Relaxed structures: Pbcn Mo2C(010) on P42/mnm MoO2(100)

1 cell of Mo2C(010) on 2 of MoO2(100), with [100] along [010]; the film is strained by +4.0% and +3.9% in the plane and −3.9% along its normal. The learned potential PET-MAD placed the film on the substrate, for up to three pairs of terminations. DFT then relaxed up to 6 Å on each side of the interface, with the rest of the substrate held and the rest of the film rigid, and the same atoms of each slab alone.

The interface (8 C, 26 Mo and 20 O atoms), relaxed in r2SCAN+rVV10:
54
Lattice="0 4.912 0 -5.4114 0 0 0 0 38.4" pbc="T T F"
O -4.064 0.172 7.465
O -1.359 0.172 7.465
Mo -2.71 0.019 8.805
Mo -0.004 0.019 8.805
O -4.06 3.776 9.677
O -1.354 3.776 9.677
O -5.411 1.397 10.048
O -2.705 1.397 10.048
Mo -4.059 2.443 11.221
Mo -1.354 2.443 11.221
O -2.707 3.531 12.225
O -0.001 3.531 12.225
O -4.058 1.068 12.546
O -1.353 1.068 12.546
Mo -2.706 0 13.637
Mo 0 0 13.637
O -4.047 3.814 14.635
O -1.375 3.809 14.668
O -2.699 1.326 15.013
O -0.015 1.411 15.091
Mo -3.935 2.485 16.047
Mo -1.492 2.457 16.12
O -0.002 3.507 16.994
O -2.743 3.664 17.094
O -4.058 1.182 17.497
O -1.397 1.093 17.639
Mo -5.312 4.862 18.41
Mo -2.879 0.017 18.612
O -1.379 3.674 19.232
O -4.186 3.567 19.452
C -2.685 0.962 20.655
Mo -4.243 2.152 20.823
Mo -1.116 4.632 20.916
C -5.374 0.99 22.163
Mo -1.78 2.218 22.204
Mo -3.599 4.623 22.276
Mo -4.462 2.184 23.682
C -2.65 3.412 23.705
Mo -0.861 4.688 23.72
Mo -1.723 2.178 25.107
Mo -3.602 4.668 25.104
C -5.367 3.411 25.155
C -2.655 0.964 26.61
Mo -4.405 2.215 26.641
Mo -0.904 4.628 26.638
C -5.359 0.963 28.023
Mo -1.723 2.231 28.028
Mo -3.583 4.61 28.028
Mo -4.409 2.082 29.561
C -2.645 3.419 29.578
Mo -0.884 4.753 29.561
Mo -1.515 2.148 30.695
Mo -3.772 4.691 30.694
C -5.351 3.42 30.974

The strained slab of Pbcn Mo2C(010) alone (8 C and 16 Mo atoms), relaxed in r2SCAN+rVV10:
24
Lattice="0 4.912 0 -5.4114 0 0 0 0 24" pbc="T T F"
C -2.691 0.975 6.901
Mo -4.27 2.267 7.157
Mo -1.112 4.595 7.157
C -5.397 0.975 8.257
Mo -1.752 2.324 8.255
Mo -3.63 4.539 8.255
Mo -4.517 2.114 9.847
C -2.692 3.431 9.799
Mo -0.866 4.748 9.847
Mo -1.761 2.192 11.224
Mo -3.621 4.671 11.224
C -5.397 3.432 11.25
C -2.692 0.975 12.728
Mo -4.442 2.226 12.758
Mo -0.941 4.639 12.756
C -5.396 0.974 14.141
Mo -1.761 2.242 14.146
Mo -3.62 4.621 14.146
Mo -4.446 2.092 15.679
C -2.682 3.43 15.695
Mo -0.921 4.764 15.679
Mo -1.552 2.159 16.813
Mo -3.809 4.702 16.812
C -5.389 3.431 17.091

The strained slab of Pbcn Mo2C(010) alone (8 C and 16 Mo atoms), relaxed in r2SCAN+rVV10:
24
Lattice="0 4.912 0 -5.4114 0 0 0 0 24" pbc="T T F"
C -5.35 0.947 6.862
Mo -1.716 0.049 7.056
Mo -3.572 1.844 7.056
C -2.644 3.403 8.217
Mo -0.903 2.185 8.377
Mo -4.386 4.62 8.377
Mo -3.575 2.199 9.786
C -5.351 3.402 9.827
Mo -1.714 4.606 9.786
Mo -0.876 2.16 11.25
Mo -4.414 4.646 11.249
C -2.644 0.946 11.269
C -5.352 0.949 12.717
Mo -3.591 2.169 12.728
Mo -1.696 4.635 12.73
C -2.647 3.404 14.15
Mo -0.884 2.166 14.198
Mo -4.414 4.641 14.195
Mo -3.608 2.186 15.581
Mo -1.683 4.62 15.581
C -5.353 3.403 15.705
Mo -4.416 0.007 16.882
Mo -0.873 1.885 16.882
C -2.644 0.946 17.062
